Relaxed crystal structures

TlCo4S4 (Cmmm), relaxed in r2SCAN:
{"group": "Cmmm", "cell": {"a": 13.55, "b": 5.177, "c": 5.117}, "sites": [["Tl", "2a", 0, 0, 0], ["Co", "8m", 0.25, 0.25, 0.2532], ["S", "4g", 0.3443, 0, 0], ["S", "4h", 0.1533, 0, 0.5]]}

CuCo3S4 (I-42m), relaxed in r2SCAN:
{"group": "I-42m", "cell": {"a": 5.165, "c": 10.412}, "sites": [["Cu", "2a", 0, 0, 0], ["Co", "2b", 0, 0, 0.5], ["Co", "4d", 0, 0.5, 0.25], ["S", "8i", 0.2527, 0.2527, 0.1265]]}

CuCo4S4 (P-42m), relaxed in r2SCAN:
{"group": "P-42m", "cell": {"a": 5.161, "c": 5.448}, "sites": [["Cu", "1a", 0, 0, 0], ["Co", "1b", 0.5, 0.5, 0.5], ["Co", "1d", 0.5, 0.5, 0], ["Co", "2f", 0.5, 0, 0.5], ["S", "4n", 0.2509, 0.2509, 0.2493]]}

LiNiCo3S4 (P-42m), relaxed in r2SCAN:
{"group": "P-42m", "cell": {"a": 5.428, "c": 5.19}, "sites": [["Li", "1a", 0, 0, 0], ["Ni", "1b", 0.5, 0.5, 0.5], ["Co", "1d", 0.5, 0.5, 0], ["Co", "2f", 0.5, 0, 0.5], ["S", "4n", 0.2587, 0.2587, 0.2526]]}

NaCo2S2 (P-3m1), relaxed in r2SCAN:
{"group": "P-3m1", "cell": {"a": 3.798, "c": 6.758}, "sites": [["Na", "1a", 0, 0, 0], ["Co", "2d", "1/3", "2/3", 0.6179], ["S", "2d", "1/3", "2/3", 0.2733]]}

LiCo2S2 (P-4m2), relaxed in r2SCAN:
{"group": "P-4m2", "cell": {"a": 3.643, "c": 6.148}, "sites": [["Li", "1d", 0, 0, 0.5], ["Co", "1a", 0, 0, 0], ["Co", "1b", 0.5, 0.5, 0], ["S", "2g", 0, 0.5, 0.2346]]}

LiCo3S4 (I-42m), relaxed in r2SCAN:
{"group": "I-42m", "cell": {"a": 5.258, "c": 10.422}, "sites": [["Li", "2a", 0, 0, 0], ["Co", "2b", 0, 0, 0.5], ["Co", "4d", 0, 0.5, 0.25], ["S", "8i", 0.2634, 0.2634, 0.1311]]}

CuCo2S3 (C2221), relaxed in r2SCAN:
{"group": "C222_1", "cell": {"a": 15.608, "b": 5.191, "c": 5.134}, "sites": [["Cu", "4a", 0.4155, 0, 0], ["Co", "4a", 0.0816, 0, 0], ["Co", "4a", 0.7497, 0, 0], ["S", "4b", 0, 0.7559, 0.25], ["S", "8c", 0.8323, 0.2477, 0.256]]}

CuCo3S4 (I-42m), relaxed in r2SCANh:
{"group": "I-42m", "cell": {"a": 5.219, "c": 10.651}, "sites": [["Cu", "2a", 0, 0, 0], ["Co", "2b", 0, 0, 0.5], ["Co", "4d", 0, 0.5, 0.25], ["S", "8i", 0.2504, 0.2504, 0.126]]}
